Relaxed structures from a DFT study of B in place of Al paired with Sc in place of Al at the 180° domain wall on (10-10) in wurtzite AlN

They can include metastable forms and reference structures, such as a clean host or a free molecule. Learned potentials proposed many of the starting structures, and made any amorphous part.

The defect with the wall at one place (Al106BN108Sc), relaxed in r2SCAN+rVV10:
216
Lattice="9.9454 0 0 0 9.3111 0 -0.0006 1.5534 24.2525" pbc="T T T"
N 2.726 2.245 0.937
Al 4.646 2.244 0.943
N 7.698 2.245 0.932
Al 9.619 2.245 0.939
N 2.726 5.347 0.936
Al 4.646 5.347 0.943
N 7.698 5.347 0.931
Al 9.618 5.346 0.937
N 2.726 8.452 0.937
Al 4.646 8.451 0.943
N 7.698 8.452 0.932
Al 9.618 8.452 0.938
N 0.254 0.693 1.809
Al 2.143 0.693 1.8
N 5.227 0.693 1.813
Al 7.116 0.693 1.797
N 0.254 3.797 1.811
Al 2.143 3.796 1.802
N 5.227 3.796 1.814
Al 7.116 3.797 1.798
N 0.254 6.899 1.806
Al 2.143 6.899 1.799
N 5.227 6.899 1.811
Al 7.115 6.899 1.796
N 2.729 0.695 3.601
Al 4.625 0.694 3.606
N 7.702 0.694 3.598
Al 9.598 0.694 3.603
N 2.729 3.799 3.603
Al 4.625 3.798 3.607
N 7.703 3.799 3.599
Al 9.598 3.8 3.606
N 2.73 6.901 3.599
Al 4.625 6.901 3.605
N 7.702 6.902 3.596
Al 9.597 6.901 3.598
N 0.242 2.246 4.494
Al 2.141 2.246 4.496
N 5.214 2.246 4.499
Al 7.114 2.247 4.493
N 0.242 5.355 4.496
Al 2.141 5.352 4.497
N 5.214 5.351 4.499
Al 7.114 5.352 4.494
N 0.242 8.451 4.491
Al 2.141 8.453 4.494
N 5.214 8.453 4.497
Al 7.113 8.453 4.491
N 2.723 2.247 6.293
Al 4.621 2.247 6.292
N 7.698 2.248 6.288
Al 9.597 2.248 6.287
N 2.725 5.356 6.293
Al 4.623 5.353 6.292
N 7.697 5.356 6.289
Al 9.595 5.363 6.289
N 2.726 8.453 6.288
Al 4.623 8.454 6.29
N 7.695 8.453 6.286
Al 9.593 8.45 6.282
N 0.235 0.684 7.169
Al 2.133 0.691 7.184
N 5.21 0.695 7.186
Al 7.106 0.695 7.18
N 0.236 3.812 7.168
Al 2.132 3.803 7.184
N 5.21 3.8 7.186
Al 7.108 3.801 7.18
N 0.235 6.912 7.202
Al 2.135 6.907 7.192
N 5.209 6.904 7.193
Al 7.108 6.905 7.188
N 2.727 0.683 8.977
Al 4.618 0.687 8.979
N 7.686 0.697 8.976
Al 9.588 0.692 8.957
N 2.726 3.809 8.979
Al 4.618 3.806 8.979
N 7.689 3.799 8.976
Al 9.593 3.809 8.957
N 2.714 6.911 8.991
Al 4.617 6.905 8.987
N 7.698 6.909 8.984
Al 9.596 6.921 9.004
N 0.271 2.246 9.761
Al 2.144 2.243 9.848
N 5.173 2.247 9.878
Al 7.075 2.248 9.863
N 0.23 5.355 9.881
Al 2.127 5.353 9.876
N 5.21 5.353 9.879
Al 7.104 5.353 9.868
N 0.224 8.488 9.937
Al 2.125 8.463 9.894
N 5.206 8.454 9.887
Al 7.104 8.457 9.876
N 2.654 2.222 11.694
Al 4.583 2.238 11.684
N 7.595 2.239 11.665
Sc 9.659 2.2 11.75
N 7.692 5.346 11.665
N 2.742 5.357 11.663
Al 4.623 5.356 11.679
Al 9.582 5.37 11.684
Al 4.604 8.444 11.684
N 2.72 8.451 11.69
N 7.695 8.46 11.672
Al 9.583 8.444 11.768
Al 7.084 3.8 12.533
Al 2.142 6.891 12.543
Al 7.123 6.902 12.537
Al 7.066 9.995 12.535
Al 2.175 3.827 12.565
N 5.162 3.796 12.555
N 0.275 3.917 12.61
N 0.226 6.891 12.553
N 5.209 6.901 12.551
Al 2.133 9.963 12.631
N 5.144 9.998 12.556
N 0.239 9.863 12.861
N 2.281 3.788 14.441
Al 5.298 3.778 14.434
N 7.237 3.774 14.409
Al 0.34 6.93 14.421
N 2.254 6.889 14.42
Al 5.319 6.907 14.429
N 7.258 6.913 14.414
B 0.451 9.933 14.443
Al 5.295 9.995 14.432
N 7.182 9.995 14.396
Al 0.367 3.767 14.451
N 2.104 9.986 14.508
N 9.786 2.061 15.177
Al 7.867 2.192 15.226
Al 7.869 8.494 15.238
N 9.789 8.607 15.213
Al 2.805 2.226 15.304
N 4.695 2.225 15.288
Al 2.852 5.347 15.287
N 4.742 5.348 15.29
Al 7.818 5.34 15.268
N 9.708 5.348 15.296
Al 2.807 8.438 15.301
N 4.697 8.45 15.287
Al 0.364 2.195 17.036
N 7.248 2.233 17.036
N 7.246 8.451 17.041
N 2.253 2.235 17.098
Al 5.343 2.235 17.067
Al 0.367 5.346 17.078
N 2.262 5.344 17.083
Al 5.339 5.343 17.082
N 7.23 5.343 17.067
N 2.258 8.444 17.099
Al 5.341 8.448 17.069
Al 0.37 8.481 17.055
Al 7.821 3.784 17.943
N 9.72 3.77 17.929
Al 7.819 6.901 17.947
N 9.719 6.913 17.939
Al 2.846 3.788 17.97
N 4.748 3.785 17.962
Al 2.849 6.895 17.975
N 4.75 6.899 17.967
Al 2.853 9.997 17.977
N 4.754 9.998 17.967
Al 7.82 9.999 17.954
N 9.713 9.998 17.974
Al 0.357 3.784 19.739
N 7.233 3.789 19.743
Al 0.357 6.903 19.745
N 7.233 6.899 19.746
N 7.23 10 19.75
N 2.256 3.792 19.76
Al 5.334 3.79 19.756
N 2.256 6.896 19.764
Al 5.334 6.897 19.759
Al 0.36 10.001 19.76
N 2.259 9.999 19.767
Al 5.333 10 19.761
Al 7.82 2.241 20.641
N 9.715 2.242 20.649
Al 2.846 5.343 20.648
N 4.744 5.343 20.65
Al 7.82 5.344 20.633
N 9.716 5.342 20.632
Al 7.821 8.449 20.642
Al 2.847 2.242 20.651
N 4.743 2.241 20.654
Al 2.847 8.447 20.652
N 4.743 8.447 20.655
N 9.715 8.448 20.651
Al 0.357 2.244 22.449
N 2.245 2.244 22.444
N 7.219 2.243 22.436
Al 0.356 5.345 22.44
N 2.245 5.346 22.441
Al 5.331 5.346 22.45
N 7.22 5.346 22.431
Al 0.357 8.449 22.45
N 2.245 8.45 22.445
N 7.219 8.45 22.436
Al 5.33 2.243 22.453
Al 5.33 8.45 22.453
Al 2.827 3.796 23.311
N 4.748 3.795 23.317
Al 7.8 3.796 23.305
N 9.719 3.797 23.311
Al 2.827 6.897 23.311
N 4.748 6.897 23.317
Al 7.8 6.897 23.303
N 9.719 6.895 23.31
Al 2.827 10.002 23.311
N 4.748 10.002 23.317
Al 7.8 10.003 23.306
N 9.72 10.002 23.313

The defect with the wall at one place (Al106BN108Sc), relaxed in r2SCAN+rVV10:
216
Lattice="9.9454 0 0 0 9.3111 0 -0.0006 1.5534 24.2525" pbc="T T T"
N 2.72 2.244 0.934
Al 4.64 2.244 0.94
N 7.693 2.244 0.937
Al 9.613 2.244 0.941
N 2.72 5.347 0.933
Al 4.639 5.346 0.939
N 7.693 5.347 0.935
Al 9.613 5.346 0.939
N 2.72 8.452 0.935
Al 4.64 8.451 0.941
N 7.693 8.451 0.937
Al 9.613 8.451 0.94
N 0.251 0.692 1.809
Al 2.139 0.692 1.799
N 5.223 0.692 1.81
Al 7.112 0.692 1.801
N 0.251 3.796 1.811
Al 2.139 3.796 1.8
N 5.223 3.795 1.811
Al 7.112 3.796 1.801
N 0.251 6.899 1.806
Al 2.139 6.899 1.798
N 5.223 6.898 1.809
Al 7.111 6.899 1.799
N 2.73 0.694 3.599
Al 4.625 0.693 3.605
N 7.702 0.693 3.6
Al 9.598 0.693 3.604
N 2.73 3.798 3.6
Al 4.625 3.797 3.606
N 7.703 3.798 3.601
Al 9.599 3.799 3.606
N 2.731 6.9 3.596
Al 4.625 6.9 3.604
N 7.702 6.901 3.598
Al 9.597 6.901 3.599
N 0.245 2.245 4.494
Al 2.143 2.246 4.495
N 5.217 2.245 4.498
Al 7.116 2.245 4.496
N 5.217 5.35 4.498
N 0.244 5.354 4.495
Al 2.144 5.351 4.495
Al 7.116 5.35 4.496
N 0.244 8.449 4.491
Al 2.144 8.451 4.492
N 5.217 8.452 4.496
Al 7.115 8.452 4.494
N 2.729 2.247 6.291
Al 4.628 2.246 6.291
N 7.705 2.246 6.29
Al 9.604 2.247 6.287
N 2.731 5.355 6.29
Al 4.629 5.352 6.292
N 7.702 5.354 6.291
Al 9.6 5.361 6.287
Al 9.599 8.448 6.281
N 2.732 8.451 6.286
Al 4.63 8.452 6.29
N 7.702 8.452 6.288
N 0.244 0.682 7.167
Al 2.142 0.69 7.182
N 5.219 0.693 7.185
Al 7.116 0.694 7.184
N 0.244 3.812 7.166
Al 2.141 3.802 7.184
N 5.219 3.798 7.186
Al 7.116 3.799 7.184
N 0.244 6.909 7.201
Al 2.143 6.905 7.191
N 5.217 6.903 7.193
Al 7.116 6.904 7.192
N 2.741 0.681 8.972
Al 4.631 0.685 8.976
N 7.699 0.695 8.981
Al 9.6 0.689 8.954
N 2.739 3.81 8.976
Al 4.631 3.805 8.978
N 7.7 3.797 8.98
Al 9.603 3.809 8.954
N 2.726 6.908 8.988
Al 4.628 6.904 8.986
N 7.709 6.907 8.987
Al 9.606 6.917 9.002
N 0.289 2.246 9.75
Al 2.164 2.243 9.846
N 5.188 2.244 9.878
Al 7.091 2.246 9.875
N 0.242 5.352 9.886
Al 2.142 5.352 9.881
N 5.223 5.352 9.878
Al 7.12 5.351 9.879
N 0.241 8.482 9.929
Al 2.144 8.461 9.892
N 5.221 8.453 9.886
Al 7.12 8.456 9.887
N 2.667 2.22 11.687
Al 4.622 2.229 11.684
N 7.613 2.244 11.676
Sc 9.679 2.213 11.727
N 7.699 5.345 11.677
N 2.747 5.357 11.668
Al 4.636 5.354 11.671
Al 9.602 5.371 11.687
N 7.707 8.447 11.682
N 2.735 8.455 11.684
Al 4.638 8.453 11.682
Al 9.6 8.438 11.75
Al 2.173 3.823 12.586
N 5.186 3.796 12.572
Al 7.085 3.8 12.572
N 0.303 3.919 12.646
N 0.257 6.894 12.582
Al 2.145 6.897 12.568
N 5.219 6.899 12.573
Al 7.111 6.897 12.573
Al 2.134 9.963 12.637
N 5.236 9.995 12.585
Al 7.141 9.992 12.595
N 0.233 9.869 12.866
N 2.743 3.775 14.385
Al 4.638 3.778 14.383
N 7.724 3.795 14.356
Al 9.607 3.777 14.391
N 2.731 6.913 14.37
Al 4.635 6.91 14.374
N 7.728 6.89 14.358
Al 9.608 6.932 14.37
B 9.585 9.949 14.381
N 2.792 9.994 14.382
Al 4.657 9.996 14.38
N 7.926 9.988 14.359
N 0.17 2.063 15.136
Al 2.114 2.201 15.198
N 5.286 2.226 15.209
Al 7.223 2.215 15.222
Al 2.16 5.346 15.233
N 5.21 5.346 15.224
Al 7.135 5.344 15.226
Al 2.109 8.48 15.209
N 5.279 8.454 15.213
Al 7.215 8.461 15.228
N 0.16 8.605 15.179
N 0.238 5.357 15.251
Al 0.291 2.201 17.061
N 2.212 2.239 17.071
Al 5.336 2.235 17.087
N 7.251 2.235 17.105
Al 0.341 5.348 17.117
N 2.26 5.345 17.107
Al 5.3 5.344 17.102
N 7.22 5.343 17.104
N 2.215 8.445 17.08
N 7.247 8.45 17.11
Al 0.292 8.478 17.082
Al 5.332 8.45 17.09
Al 2.827 3.779 17.944
N 9.696 3.778 17.945
Al 2.82 10 17.937
N 4.721 3.779 17.955
Al 7.811 3.794 17.961
Al 2.829 6.906 17.951
N 4.721 6.906 17.96
Al 7.809 6.892 17.965
N 9.694 6.906 17.96
N 4.717 10 17.952
Al 7.809 9.998 17.98
N 9.685 10 17.991
N 2.242 3.788 19.748
N 2.245 10.001 19.747
Al 0.346 3.784 19.75
Al 5.315 3.79 19.756
N 7.214 3.792 19.757
Al 0.346 6.903 19.758
N 2.242 6.9 19.752
Al 5.315 6.899 19.759
N 7.213 6.897 19.761
Al 0.349 10.001 19.769
Al 5.309 10.001 19.758
N 7.205 10.001 19.767
Al 2.831 2.241 20.641
Al 7.802 2.242 20.649
Al 2.829 5.344 20.636
N 4.727 5.344 20.645
Al 7.804 5.344 20.645
N 9.702 5.342 20.639
Al 7.802 8.449 20.65
Al 2.831 8.45 20.642
N 4.726 2.241 20.65
N 9.699 2.242 20.654
N 4.726 8.449 20.651
N 9.7 8.45 20.655
N 2.234 2.243 22.438
N 7.206 2.244 22.444
Al 0.346 5.345 22.444
N 2.235 5.346 22.434
Al 5.318 5.346 22.447
N 7.207 5.346 22.44
N 7.206 8.45 22.444
N 2.234 8.451 22.439
Al 0.346 2.244 22.452
Al 5.318 2.243 22.45
Al 0.346 8.45 22.453
Al 5.318 8.45 22.451
Al 2.817 3.795 23.306
N 4.737 3.795 23.313
Al 7.79 3.796 23.311
N 9.71 3.796 23.314
Al 2.817 6.897 23.305
N 4.737 6.897 23.312
Al 7.789 6.897 23.309
N 9.71 6.896 23.312
Al 2.817 10.003 23.308
N 4.737 10.002 23.314
Al 7.789 10.003 23.311
N 9.71 10.003 23.315
